Relaxed surfaces of GeMnGaFeCo2Ni2 (P-4m2)

Miller indices refer to the conventional cell with roughly a = 4.1 Å, c = 5.8 Å. A slab's termination, or an adsorbate's site, needn't be the most stable one. Unless it was free, the lattice is the bulk crystal's, which may come from another functional.

A (112) slab (10 Co, 5 Fe, 5 Ga, 5 Ge, 5 Mn and 10 Ni atoms, net moment 49.5 μB), relaxed in RPBE:
40
Lattice="5.8845 0 0 0 8.2048 0 0 0 22.5341" pbc="T T F"
Ga 0.012 8.006 6.989
Ge 5.877 3.84 7.067
Mn 2.949 3.903 7.053
Fe 2.946 7.943 7.181
Ni 1.458 1.819 7.293
Co 4.431 1.791 7.283
Ni 1.387 5.929 7.297
Co 4.536 5.951 7.295
Ge 2.942 1.819 9.197
Mn 5.877 1.827 9.247
Co 1.469 3.886 9.237
Ni 4.4 3.869 9.224
Ga 2.945 5.919 9.189
Co 1.447 7.95 9.191
Ni 4.43 7.97 9.217
Fe 5.872 5.906 9.266
Ni 1.493 1.818 11.262
Co 4.382 1.838 11.278
Fe 2.935 3.866 11.267
Ga 5.881 3.866 11.267
Ni 1.493 5.915 11.272
Co 4.382 5.895 11.256
Mn 2.936 7.969 11.267
Ge 5.882 7.969 11.267
Ga 2.945 1.814 13.345
Fe 5.872 1.827 13.269
Co 1.469 3.847 13.297
Ni 4.4 3.864 13.31
Ge 2.942 5.914 13.337
Mn 5.877 5.906 13.287
Co 1.447 7.988 13.343
Ni 4.43 7.968 13.318
Ni 1.387 1.804 15.237
Co 4.536 1.782 15.239
Ni 1.458 5.914 15.241
Co 4.431 5.942 15.251
Fe 2.946 7.994 15.353
Mn 2.949 3.83 15.482
Ge 5.877 3.893 15.468
Ga 0.012 7.932 15.545

A (112) slab with C added as an adsorbate (1 C, 20 Co, 10 Fe, 10 Ga, 10 Ge, 10 Mn and 20 Ni atoms, net moment 97.1 μB), relaxed in RPBE with the first 48 atoms held:
81
Lattice="5.8845 8.2048 0 -5.8845 8.2048 0 0 0 22.5341" pbc="T T F"
Ga 0.012 8.006 5.739
Ga 0.012 16.211 5.739
Ge -0.007 3.84 5.817
Ge -0.007 12.044 5.817
Mn -2.936 12.108 5.803
Mn 2.949 12.108 5.803
Fe -2.938 7.943 5.931
Fe 2.946 7.943 5.931
Ni 1.387 5.929 6.047
Co -1.349 5.951 6.045
Ni -4.427 10.024 6.043
Co -1.453 9.995 6.033
Ni 1.458 10.024 6.043
Co 4.431 9.995 6.033
Ni 1.387 14.134 6.047
Co -1.349 14.156 6.045
Ga -2.939 5.919 7.939
Ga 2.945 5.919 7.939
Co -4.438 7.95 7.941
Co 1.447 7.95 7.941
Ge -2.942 10.024 7.947
Ge 2.942 10.024 7.947
Mn -0.008 1.827 7.997
Ni -1.484 3.869 7.974
Co 1.469 3.886 7.987
Fe -0.012 5.906 8.016
Ni -1.455 7.97 7.967
Ni 4.43 7.97 7.967
Mn -0.008 10.031 7.997
Ni -1.484 12.074 7.974
Co 1.469 12.091 7.987
Fe -0.012 14.111 8.016
Ga -0.004 3.866 10.017
Co -1.502 5.895 10.006
Ni 1.493 5.915 10.022
Mn -2.948 7.969 10.017
Ge -0.003 7.969 10.017
Mn 2.936 7.969 10.017
Ni -4.391 10.023 10.012
Co -1.502 10.043 10.028
Ni 1.493 10.023 10.012
Co 4.382 10.043 10.028
Fe -2.949 12.071 10.017
Ga -0.004 12.071 10.017
Fe 2.935 12.071 10.017
Co -1.502 14.1 10.006
Ni 1.493 14.12 10.022
Ge -0.003 16.174 10.017
Fe -0.044 1.828 12.025
Ni -1.505 3.886 12.048
Mn -0.002 5.906 12.043
Fe 0.039 10.028 12.015
Co 1.486 12.073 12.038
Mn -0.018 14.112 12.039
Co 1.463 3.817 12.08
Ge 2.942 5.88 12.09
Ge -2.944 5.958 12.104
Co -4.461 8.01 12.113
Ni -1.437 7.98 12.077
Co 1.472 7.975 12.08
Ni 4.407 7.959 12.054
Ga -2.937 10.011 12.098
Ga 2.941 10.027 12.056
Ni -1.476 12.044 12.08
Ni 1.471 5.877 14.003
Co -1.454 5.996 14.011
Co -1.185 10.036 14.029
Ni 1.485 10.022 13.986
Co 4.434 9.995 13.976
Co -1.471 14.106 14.004
Ni 1.442 14.163 13.996
Ni 1.191 1.851 14.106
Fe 2.945 7.965 14.112
Fe -2.947 8.092 14.131
Ge -0.091 3.929 14.21
Ge 0.034 12.121 14.213
Mn 2.939 12.093 14.235
Ga 0.069 7.945 14.272
Mn -2.918 11.963 14.29
Ga -0.07 16.136 14.278
C -2.902 9.93 14.613

A (112) slab with O added as an adsorbate (20 Co, 10 Fe, 10 Ga, 10 Ge, 10 Mn, 20 Ni and 1 O atoms, net moment 99.2 μB), relaxed in RPBE with the first 48 atoms held:
81
Lattice="5.8845 8.2048 0 -5.8845 8.2048 0 0 0 22.5341" pbc="T T F"
Ga 0.012 8.006 5.739
Ga 0.012 16.211 5.739
Ge -0.007 3.84 5.817
Ge -0.007 12.044 5.817
Mn -2.936 12.108 5.803
Mn 2.949 12.108 5.803
Fe -2.938 7.943 5.931
Fe 2.946 7.943 5.931
Ni 1.387 5.929 6.047
Co -1.349 5.951 6.045
Ni -4.427 10.024 6.043
Co -1.453 9.995 6.033
Ni 1.458 10.024 6.043
Co 4.431 9.995 6.033
Ni 1.387 14.134 6.047
Co -1.349 14.156 6.045
Ga -2.939 5.919 7.939
Ga 2.945 5.919 7.939
Co -4.438 7.95 7.941
Co 1.447 7.95 7.941
Ge -2.942 10.024 7.947
Ge 2.942 10.024 7.947
Mn -0.008 1.827 7.997
Ni -1.484 3.869 7.974
Co 1.469 3.886 7.987
Fe -0.012 5.906 8.016
Ni -1.455 7.97 7.967
Ni 4.43 7.97 7.967
Mn -0.008 10.031 7.997
Ni -1.484 12.074 7.974
Co 1.469 12.091 7.987
Fe -0.012 14.111 8.016
Ga -0.004 3.866 10.017
Co -1.502 5.895 10.006
Ni 1.493 5.915 10.022
Mn -2.948 7.969 10.017
Ge -0.003 7.969 10.017
Mn 2.936 7.969 10.017
Ni -4.391 10.023 10.012
Co -1.502 10.043 10.028
Ni 1.493 10.023 10.012
Co 4.382 10.043 10.028
Fe -2.949 12.071 10.017
Ga -0.004 12.071 10.017
Fe 2.935 12.071 10.017
Co -1.502 14.1 10.006
Ni 1.493 14.12 10.022
Ge -0.003 16.174 10.017
Fe -0.032 1.829 12.025
Ni -1.502 3.885 12.05
Mn -0.004 5.908 12.05
Fe 0.02 10.032 12.023
Co 1.485 12.071 12.037
Mn -0.011 14.11 12.046
Co 1.475 3.821 12.072
Ge 2.942 5.879 12.082
Ge -2.943 5.956 12.094
Co -4.436 8.015 12.127
Ni -1.458 7.991 12.099
Co 1.47 7.976 12.079
Ni 4.41 7.956 12.053
Ga -2.943 10.017 12.066
Ga 2.942 10.026 12.066
Ni -1.491 12.043 12.082
Ni 1.207 1.812 14.049
Ni 1.5 5.852 14.004
Co -1.477 5.992 14.017
Co -1.206 9.985 14.035
Ni 1.445 10.009 13.984
Co 4.464 9.988 13.979
Co -1.491 14.09 14.006
Ni 1.475 14.17 14.001
Fe 2.947 7.966 14.108
Ge -0.082 3.924 14.205
Fe -2.944 8.085 14.207
Ge 0.047 12.122 14.199
Mn 2.94 12.07 14.233
Ga 0.101 7.901 14.272
Mn -2.925 11.915 14.338
Ga -0.087 16.107 14.284
O -2.907 9.933 14.994

A (112) slab with O added as an adsorbate (20 Co, 10 Fe, 10 Ga, 10 Ge, 10 Mn, 20 Ni and 1 O atoms, net moment 96.8 μB), relaxed in RPBE with the first 48 atoms held:
81
Lattice="5.8845 8.2048 0 -5.8845 8.2048 0 0 0 22.5341" pbc="T T F"
Ga 0.012 8.006 5.739
Ga 0.012 16.211 5.739
Ge -0.007 3.84 5.817
Ge -0.007 12.044 5.817
Mn -2.936 12.108 5.803
Mn 2.949 12.108 5.803
Fe -2.938 7.943 5.931
Fe 2.946 7.943 5.931
Ni 1.387 5.929 6.047
Co -1.349 5.951 6.045
Ni -4.427 10.024 6.043
Co -1.453 9.995 6.033
Ni 1.458 10.024 6.043
Co 4.431 9.995 6.033
Ni 1.387 14.134 6.047
Co -1.349 14.156 6.045
Ga -2.939 5.919 7.939
Ga 2.945 5.919 7.939
Co -4.438 7.95 7.941
Co 1.447 7.95 7.941
Ge -2.942 10.024 7.947
Ge 2.942 10.024 7.947
Mn -0.008 1.827 7.997
Ni -1.484 3.869 7.974
Co 1.469 3.886 7.987
Fe -0.012 5.906 8.016
Ni -1.455 7.97 7.967
Ni 4.43 7.97 7.967
Mn -0.008 10.031 7.997
Ni -1.484 12.074 7.974
Co 1.469 12.091 7.987
Fe -0.012 14.111 8.016
Ga -0.004 3.866 10.017
Co -1.502 5.895 10.006
Ni 1.493 5.915 10.022
Mn -2.948 7.969 10.017
Ge -0.003 7.969 10.017
Mn 2.936 7.969 10.017
Ni -4.391 10.023 10.012
Co -1.502 10.043 10.028
Ni 1.493 10.023 10.012
Co 4.382 10.043 10.028
Fe -2.949 12.071 10.017
Ga -0.004 12.071 10.017
Fe 2.935 12.071 10.017
Co -1.502 14.1 10.006
Ni 1.493 14.12 10.022
Ge -0.003 16.174 10.017
Fe -0.015 1.815 12.036
Ni -1.494 3.844 12.046
Mn -0.035 5.906 12.026
Fe -0.018 10.042 12.036
Co 1.489 12.037 12.039
Mn 0.025 14.114 12.047
Co 1.476 3.88 12.072
Ge -2.941 5.911 12.056
Ge 2.937 5.916 12.051
Ni 4.401 7.933 12.11
Co -4.41 8.001 12.079
Ni -1.468 7.987 12.052
Co 1.45 7.96 12.128
Ga 2.948 9.986 12.093
Ga -2.939 10.051 12.086
Ni -1.505 12.102 12.084
Ni 1.237 5.922 14.041
Co -1.498 5.95 13.983
Co 4.504 9.916 14.005
Ni 1.43 9.96 13.995
Ni -4.449 10.079 13.996
Co -1.391 10.079 13.997
Ni 1.535 14.121 13.994
Fe -2.927 8.026 14.11
Co -1.216 14.12 14.147
Ge -0.089 3.853 14.207
Fe 2.911 7.89 14.209
Mn 2.959 12.009 14.235
Ge 0.081 12.063 14.193
Ga -0.095 7.991 14.286
Mn -2.962 12.189 14.336
Ga 0.125 16.177 14.269
O 2.999 6.015 15.024

A (112) slab (20 Co, 10 Fe, 10 Ga, 10 Ge, 10 Mn and 20 Ni atoms, net moment 99.1 μB), relaxed in RPBE with the first 48 atoms held:
80
Lattice="5.8845 8.2048 0 -5.8845 8.2048 0 0 0 22.5341" pbc="T T F"
Ga 0.012 8.006 5.739
Ga 0.012 16.211 5.739
Ge -0.007 3.84 5.817
Ge -0.007 12.044 5.817
Mn -2.936 12.108 5.803
Mn 2.949 12.108 5.803
Fe -2.938 7.943 5.931
Fe 2.946 7.943 5.931
Ni 1.387 5.929 6.047
Co -1.349 5.951 6.045
Ni -4.427 10.024 6.043
Co -1.453 9.995 6.033
Ni 1.458 10.024 6.043
Co 4.431 9.995 6.033
Ni 1.387 14.134 6.047
Co -1.349 14.156 6.045
Ga -2.939 5.919 7.939
Ga 2.945 5.919 7.939
Co -4.438 7.95 7.941
Co 1.447 7.95 7.941
Ge -2.942 10.024 7.947
Ge 2.942 10.024 7.947
Mn -0.008 1.827 7.997
Ni -1.484 3.869 7.974
Co 1.469 3.886 7.987
Fe -0.012 5.906 8.016
Ni -1.455 7.97 7.967
Ni 4.43 7.97 7.967
Mn -0.008 10.031 7.997
Ni -1.484 12.074 7.974
Co 1.469 12.091 7.987
Fe -0.012 14.111 8.016
Ga -0.004 3.866 10.017
Co -1.502 5.895 10.006
Ni 1.493 5.915 10.022
Mn -2.948 7.969 10.017
Ge -0.003 7.969 10.017
Mn 2.936 7.969 10.017
Ni -4.391 10.023 10.012
Co -1.502 10.043 10.028
Ni 1.493 10.023 10.012
Co 4.382 10.043 10.028
Fe -2.949 12.071 10.017
Ga -0.004 12.071 10.017
Fe 2.935 12.071 10.017
Co -1.502 14.1 10.006
Ni 1.493 14.12 10.022
Ge -0.003 16.174 10.017
Fe -0.014 1.828 12.019
Co 1.469 3.847 12.046
Mn -0.008 5.908 12.038
Fe -0.012 10.033 12.019
Co 1.47 12.053 12.046
Mn -0.008 14.112 12.038
Ni -1.485 3.866 12.058
Ge -2.943 5.916 12.084
Ge 2.942 5.914 12.084
Co -4.44 7.991 12.095
Ni -1.454 7.97 12.069
Co 1.446 7.99 12.094
Ni 4.43 7.969 12.069
Ga -2.939 10.021 12.095
Ga 2.945 10.021 12.095
Ni -1.485 12.07 12.059
Co -1.456 5.949 14.002
Ni 1.461 5.917 13.993
Ni -4.499 10.012 13.989
Co -1.348 9.989 13.989
Ni 1.388 10.012 13.988
Co 4.535 9.99 13.99
Ni 1.46 14.123 13.993
Co -1.456 14.15 14.002
Fe -2.938 7.999 14.108
Fe 2.947 7.997 14.107
Ge -0.01 3.898 14.211
Mn -2.935 12.036 14.231
Mn 2.949 12.038 14.23
Ge -0.009 12.101 14.211
Ga 0.013 7.935 14.298
Ga 0.011 16.139 14.299
